Relaxed structures from a DFT study of an N vacancy near the interface of SiO2 on Si3N4

They can include metastable forms and reference structures, such as a clean host or a free molecule. Learned potentials proposed many of the starting structures, and made any amorphous part.

A periodic cell (H22N161O150Si194, charge -1), relaxed in HSE06:
527
Lattice="11.3 11.3 0 -11.3 11.3 0 0.0291 0.0511 25.4063" pbc="T T T"
O 6.283 10.146 0.146
Si 6.858 8.629 0.236
O -4.965 10.178 0.192
N 1.756 6.481 0.27
Si -4.459 8.64 0.267
Si -8.086 9.696 0.315
Si 3.2 9.719 0.323
O 10.508 10.587 0.323
O -2.28 17.189 0.346
O -2.27 5.866 0.358
N -0.602 7.873 0.442
O -0.899 10.595 0.403
N 1.774 17.751 0.364
N -0.595 19.163 0.446
Si -1.667 2.237 0.694
O 5.036 5.91 0.672
N -7.116 8.331 0.832
N 4.181 8.351 0.796
Si -1.791 13.509 0.79
O 5.003 17.189 0.798
O -0.227 2.944 0.939
N 1.658 9.256 0.89
N 1.671 20.54 0.89
Si 1.157 2.029 1.005
N -7.54 11.118 1.027
O -0.324 14.208 0.989
Si -5.141 16.065 0.995
Si 3.527 3.864 1.127
N 3.769 11.132 1.109
Si 1.07 13.321 1.088
Si 6.131 16.07 1.097
N -3.003 3.074 1.294
Si -5.834 10.934 1.305
Si 5.499 10.887 1.312
Si -1.274 6.589 1.41
N -3.117 14.374 1.361
Si 3.455 15.098 1.35
Si -1.3 17.903 1.415
O 2.582 2.587 1.495
N -6.194 14.804 1.528
N 6.279 12.301 1.667
N -5.18 12.381 1.738
O 2.494 13.827 1.69
N 5.076 14.784 1.741
N -4.672 7.955 1.848
N 6.615 7.962 1.815
N 9.286 12.166 1.841
Si 1.548 6.115 1.895
Si 10.655 11.13 1.882
N -0.064 5.486 1.981
Si -0.766 11.12 1.968
N -2.153 12.159 1.951
N -0.109 16.796 2.017
Si 1.514 17.421 1.988
Si 7.789 12.879 2.095
N 0.723 0.887 2.185
N 2.791 5.001 2.176
N 0.613 12.172 2.246
Si -3.685 12.904 2.193
N -4.168 5.262 2.434
Si -6.276 8.429 2.393
Si 5.014 8.378 2.366
N 2.702 16.243 2.356
N -4.226 16.59 2.392
Si 1.294 9.141 2.594
Si 1.311 20.495 2.597
Si 5.529 13.439 2.746
Si -3.226 3.881 2.807
N 5.176 10.014 2.817
N -6.129 10.056 2.796
Si -6.061 13.594 2.834
N -2.121 7.067 2.908
N -0.329 9.73 2.885
Si 3.739 10.996 2.899
Si -7.558 11.137 2.891
Si -3.368 15.191 2.861
Si -3.933 18.205 2.934
N -2.173 18.391 2.894
H -1.04 20.364 2.916
N -0.319 21.073 2.856
Si -3.886 6.909 2.953
H -1.039 9.013 2.989
N 1.537 7.471 3.065
N 1.471 18.833 3.089
H 3.715 6.71 3.342
Si -0.222 4.566 3.432
N 7.095 13.841 3.423
N -8.94 10.2 3.518
N 2.364 10.157 3.52
N -4.385 13.899 3.495
Si -0.358 15.898 3.462
H 3.631 18.181 3.493
N 1.029 3.402 3.645
Si 2.648 4.106 3.61
N 4.304 12.546 3.646
N -1.742 3.82 3.72
N 4.39 7.394 3.65
N -6.884 7.474 3.705
N -1.854 15.127 3.742
Si 0.805 1.698 3.798
Si 0.687 12.983 3.847
N 0.847 14.713 3.762
Si 2.353 15.525 3.866
H -1.48 1.869 4.036
N -7.322 14.344 3.986
H -1.596 13.135 4.092
N -0.746 1.311 4.443
Si -1.574 6.666 4.538
N -0.851 12.578 4.479
Si -1.662 18.003 4.526
N -0.065 5.921 4.629
N -4.448 7.334 4.586
N 6.781 7.317 4.57
N -0.153 17.291 4.648
N 2.524 5.398 4.706
Si 1.479 6.732 4.681
N 2.398 16.952 4.746
Si 1.337 18.214 4.729
N 1.95 12.419 4.905
N -9.236 12.535 4.933
N 3.413 14.807 5.005
N -2.8 5.516 5.123
Si 5.195 7.069 5.141
Si 1.877 10.692 5.1
Si -9.334 10.784 5.095
Si 3.513 13.142 5.108
N -2.869 16.838 5.121
Si -6.037 7.194 5.161
H -3.938 13.788 5.227
H 7.45 13.75 5.19
Si -2.206 3.977 5.441
Si -7.971 13.672 5.476
Si -2.287 15.299 5.463
N 0.315 10.403 5.689
N 0.384 21.762 5.666
N -1.994 7.746 5.845
Si -1.026 11.598 5.8
Si 10.325 11.627 5.764
N -2.065 19.076 5.823
Si -3.475 6.809 5.912
Si -3.539 18.133 5.907
N 4.809 5.528 6.032
N -3.266 14.006 5.982
N 8.095 13.989 5.952
Si 3.312 16.281 5.96
N 4.872 16.955 6.018
Si 3.223 4.762 6.107
N 1.916 7.583 6.145
N 3.049 10.104 6.246
N 8.947 10.688 6.25
N 1.878 19 6.211
N -8.203 10.166 6.257
N -2.381 10.665 6.287
H -0.458 16.279 6.346
H -0.342 4.883 6.352
H -5.735 10.739 6.381
N 5.038 8.184 6.519
H 5.524 10.612 6.456
N -1.057 4.226 6.641
N -6.212 8.272 6.551
N -1.124 15.576 6.645
N 4.17 12.803 6.683
Si -7.922 8.542 6.791
Si 3.35 8.469 6.757
N -7.107 12.91 6.765
Si -1.991 9.063 6.886
Si -7.004 11.188 6.949
Si -2.01 20.383 6.863
Si 4.25 11.1 6.982
N -0.567 0.85 7.325
N -0.57 12.142 7.335
N 2.18 5.185 7.448
N -4.279 6.532 7.384
Si 0.36 10.636 7.39
Si -5.525 16.549 7.438
N 2.299 16.469 7.379
Si 5.803 16.558 7.421
N -4.319 17.838 7.383
Si 0.372 21.939 7.365
Si 7.478 13.779 7.534
Si -3.826 13.783 7.578
N 6.068 14.827 7.628
Si 1.795 6.805 7.749
N -3.584 9.137 7.745
N 7.674 9.16 7.692
Si 7.98 10.89 7.714
N -5.205 14.85 7.746
Si 1.857 18.097 7.734
Si -4.953 8.116 7.84
Si 6.307 8.118 7.815
Si -3.314 10.875 7.763
N -4.494 12.161 7.947
N 6.794 12.161 7.895
N -0.533 20.577 7.923
N -0.53 9.279 7.958
N -9.661 11.508 8.145
N 1.638 11.507 8.147
Si 4.683 13.831 8.072
Si -6.611 13.894 8.175
Si -1.037 15.087 8.239
N 0.588 3.131 8.34
Si -1.036 3.776 8.251
N 3.129 7.716 8.322
N 0.599 14.453 8.272
N 3.191 18.995 8.32
Si 0.529 1.472 8.432
Si 0.539 12.792 8.416
N -2.375 2.71 8.508
N -2.355 14.004 8.517
Si 1.97 15.361 8.626
Si 1.934 4.066 8.699
N 4.207 10.839 8.71
N -7.073 10.859 8.686
N 4.88 5.555 8.848
N 4.925 16.834 8.846
N 3.278 14.381 8.872
N 0.608 18.251 8.932
N 0.57 6.976 8.973
N -8.027 14.43 8.957
N -2.41 11.146 9.2
N 8.865 11.146 9.165
Si -5.637 11.674 9.249
Si 5.665 11.663 9.219
Si 0.233 8.622 9.325
Si 0.248 19.903 9.277
Si -6.981 7.01 9.43
Si 4.267 7.029 9.423
N 5.599 8.15 9.436
Si -8.692 10.968 9.424
Si 2.593 10.972 9.442
N -5.658 8.135 9.46
N -1.086 4.864 9.579
Si -1.88 12.746 9.584
Si 9.405 12.737 9.564
N -1.066 16.165 9.574
H -6.032 16.33 9.622
H 5.3 16.279 9.605
N 5.105 13.152 9.697
N -6.21 13.151 9.765
N 1.684 9.563 9.885
N 1.7 20.847 9.855
N -0.225 1.218 9.977
N -0.201 12.565 9.977
H -1.972 4.913 10.058
H -1.909 16.131 10.126
N 1.671 4.832 10.222
Si 0.225 5.756 10.218
N 1.72 16.127 10.16
Si 0.262 17.042 10.188
N -4.827 10.643 10.303
N 6.464 10.642 10.285
Si 3.577 13.595 10.406
Si -7.743 13.593 10.46
Si -3.244 11.175 10.681
Si 8.05 11.164 10.658
N -8.897 12.285 10.677
N 2.416 12.3 10.672
Si -5.418 9.13 10.837
Si 5.86 9.134 10.819
N -0.402 8.708 10.916
N -0.388 19.975 10.871
N 3.845 6.499 11.026
H -2.502 7.063 11.049
N -2.853 12.87 10.979
N 8.44 12.857 10.964
N 3.878 17.789 11.025
H -2.493 18.334 11.028
Si 2.94 16.321 11.34
Si 0.649 0.837 11.37
Si 2.912 5.027 11.375
Si 0.661 12.165 11.375
Si 1.18 20.502 11.448
Si 1.171 9.226 11.481
N 3.685 14.777 11.701
Si -1.332 7.56 11.785
N -7.652 14.778 11.75
N -0.121 17.55 11.828
Si -1.317 18.834 11.751
N -0.145 6.271 11.857
O -4.245 8.742 11.928
O 7.04 8.735 11.902
N -6.817 9.165 11.905
N 4.469 9.172 11.9
N 8.707 10.741 12.213
N -2.593 10.758 12.241
Si -7.526 7.632 12.306
Si 3.759 7.64 12.309
N -10.355 10.657 12.273
N 0.957 10.691 12.288
N 2.036 8.028 12.412
N 2.047 19.31 12.388
Si -2.216 12.47 12.491
Si 9.087 12.453 12.472
N -0.511 1.578 12.591
N -0.512 12.895 12.597
O 2.234 5.442 12.807
O 2.246 16.717 12.77
Si 1.146 6.633 12.944
O -5.696 16.037 12.937
O 5.618 16.038 12.939
Si 1.163 17.913 12.921
Si -3.861 9.939 13.003
Si 7.436 9.927 12.978
N -5.21 11.062 13.033
N 6.093 11.057 13.016
Si 4.539 14.833 13.244
N -1.694 8.18 13.338
Si -6.683 10.236 13.304
Si 4.617 10.241 13.298
Si -6.775 14.839 13.272
N -1.682 19.462 13.303
H -1.135 9.002 13.533
O -8.033 11.114 13.505
O 3.277 11.131 13.516
H -1.124 20.287 13.493
O -5.893 13.544 13.604
O 5.423 13.54 13.579
N -6.637 7.051 13.748
N 4.662 7.056 13.743
O -3.262 12.941 13.669
O 8.052 12.925 13.656
Si -9.592 10.736 13.787
Si 1.717 10.76 13.803
Si -5.285 5.963 13.919
O -3.839 6.755 13.908
Si 6.519 12.439 13.937
Si -5.286 17.267 13.904
O -3.837 18.051 13.876
Si -4.791 12.445 13.954
Si 0.123 1.877 14.125
Si 0.118 13.187 14.133
O 1.194 3.076 14.187
O 1.185 14.388 14.192
O 0.827 6.908 14.522
Si -2.891 7.951 14.535
O 0.845 18.181 14.501
Si -2.881 19.241 14.502
O 3.602 3.741 14.635
N 7.572 9.437 14.629
O -10.364 11.862 14.613
O 0.939 11.881 14.629
O 3.604 15.027 14.603
N -3.736 9.448 14.655
O 1.531 9.445 14.689
O 1.527 20.721 14.674
N -6.453 9.544 14.891
N 4.853 9.546 14.881
O -1.033 2.166 15.194
Si -6.779 7.917 15.237
Si 4.522 7.921 15.231
O -1.047 13.459 15.195
O -5.101 5.164 15.329
O -5.091 16.47 15.313
Si 2.239 3.294 15.419
O 6.402 11.828 15.45
Si 2.249 14.595 15.41
Si 1.537 19.317 15.449
Si 1.537 8.037 15.462
O -4.909 11.833 15.468
Si -5.022 10.195 15.628
Si 6.29 10.19 15.609
O 3.056 7.633 15.822
O 3.054 18.92 15.823
O -2.184 19.061 15.946
O -2.195 7.78 15.98
O -5.669 7.4 16.328
O 5.638 7.404 16.317
O -8.89 13.182 16.251
O 2.424 13.189 16.252
O 1.52 4.378 16.441
O 1.534 15.677 16.436
Si -4.969 5.973 16.718
Si -4.962 17.277 16.702
Si -1.052 1.997 16.792
O -0.811 5.802 16.827
Si -1.059 13.297 16.794
O -0.787 17.11 16.831
O 0.83 8.255 16.887
O 0.83 19.541 16.874
O 8.752 12.871 17.147
Si -2.004 6.802 17.249
O -5.158 9.966 17.238
O 6.154 9.969 17.22
O -2.546 12.857 17.163
Si -1.997 18.099 17.228
O 0.083 0.963 17.271
O -3.48 6.111 17.343
O 0.089 12.282 17.278
O -3.472 17.407 17.326
Si 0.208 4.68 17.389
Si -9.612 12.197 17.376
Si 1.695 12.212 17.379
Si 0.22 15.973 17.383
O -0.708 3.372 17.528
O -9.331 10.576 17.486
O 1.961 10.591 17.493
O -0.723 14.683 17.509
O -5.824 16.433 17.732
O 5.479 16.427 17.754
Si 1.217 9.266 18.108
Si 1.227 20.547 18.097
O -6.617 14.099 18.362
O 4.693 14.103 18.412
Si -3.329 13.09 18.546
Si 7.982 13.09 18.538
Si -5.466 10.772 18.617
Si 5.838 10.777 18.595
O -4.028 14.551 18.588
O 7.288 14.552 18.606
O -1.643 18.821 18.648
O -1.635 7.514 18.671
O 4.386 11.472 18.748
O -4.461 11.999 18.695
O 6.841 12.005 18.679
O -9.035 12.871 18.733
O 2.272 12.882 18.738
Si -5.501 15.216 18.727
O -0.195 20.992 18.735
O -0.208 9.697 18.751
O -6.916 11.472 18.764
Si 5.816 15.218 18.756
O 0.597 5.123 18.876
O 0.625 16.373 18.877
Si 3.834 12.945 19.148
Si -7.47 12.952 19.128
O 2.106 8.42 19.192
O 2.105 19.689 19.183
Si -1.324 20.152 19.54
Si -1.324 8.847 19.567
O 8.562 9.595 19.746
O -2.258 12.797 19.708
O 9.066 12.772 19.684
O -2.746 9.569 19.787
O -5.268 9.838 19.93
O 6.037 9.844 19.907
O 3.848 6.6 20.219
O -5.57 15.934 20.162
O 5.76 15.938 20.191
O 3.832 17.847 20.217
Si 0.735 4.994 20.478
Si 2.509 7.496 20.481
Si 0.75 16.251 20.48
Si 2.5 18.756 20.472
O 1.841 3.836 20.692
O -7.372 13.435 20.662
O 3.918 13.384 20.698
O 1.855 15.1 20.73
Si 7.372 9.853 20.831
O 1.317 6.459 20.908
Si -3.94 9.84 20.866
O 1.304 17.727 20.901
Si 4.846 5.631 21.077
O -0.707 8.759 21.078
Si 4.84 16.909 21.098
O -0.72 20.049 21.051
O -0.664 4.574 21.242
Si -2.347 12.293 21.244
Si 8.969 12.291 21.226
O -0.643 15.821 21.239
Si 3.127 3.266 21.491
O -3.65 11.328 21.491
O 7.658 11.336 21.469
Si 3.135 14.526 21.533
O -1.08 11.368 21.609
O 10.226 11.359 21.622
O 2.86 8.488 21.72
O 2.851 19.73 21.72
O 3.985 4.565 21.946
O -5.522 6.542 21.996
O 5.824 6.53 21.966
O -4.05 8.713 22.021
O 7.275 8.72 21.977
O -2.35 13.713 22.024
O 8.939 13.725 21.981
O 4.006 15.821 21.969
Si -0.478 21.249 22.148
Si -0.472 9.977 22.16
Si -1.283 3.573 22.407
O 1.107 10.298 22.361
Si -1.252 14.847 22.428
O 1.101 21.533 22.375
O -8.665 13.781 22.784
O 2.652 13.754 22.842
O -0.039 2.697 22.912
Si -4.51 7.411 22.901
Si 6.829 7.42 22.86
Si 2.167 9.236 22.966
O -0.015 13.973 22.962
Si 2.163 20.467 22.976
O -3.233 6.489 23.294
O -3.174 17.831 23.262
O -1.167 9.513 23.536
O -1.188 20.754 23.505
Si 1.366 2.963 23.627
O -1.994 4.333 23.648
O -1.934 15.663 23.641
O 1.393 4.651 23.67
Si 1.383 14.236 23.691
O 1.229 8.189 23.775
O 1.439 15.91 23.758
O 1.243 19.413 23.803
O 3.642 6.616 23.943
O 3.666 17.814 24.032
O -8.092 9.761 24.061
O 3.192 9.844 24.076
Si -2.975 5.354 24.437
N -5.216 7.798 24.409
N 6.11 7.818 24.358
Si -2.931 16.684 24.396
Si 2.501 5.55 24.477
Si 2.525 16.785 24.608
H 9.534 13.111 24.726
O 1.411 1.886 24.833
H -1.882 13.091 24.815
O 1.429 13.202 24.932
O -4.329 16.059 24.941
O 3.349 4.274 24.997
O -4.374 4.743 25.03
Si 4.699 7.178 25.081
Si -1.38 9.277 25.12
Si -1.345 20.566 25.101
Si -6.603 7.143 25.158
O 3.327 15.51 25.21
O -2.889 8.836 25.32
Si 1.042 8.008 25.366
O 8.432 8.903 25.367
Si 1.062 19.275 25.402
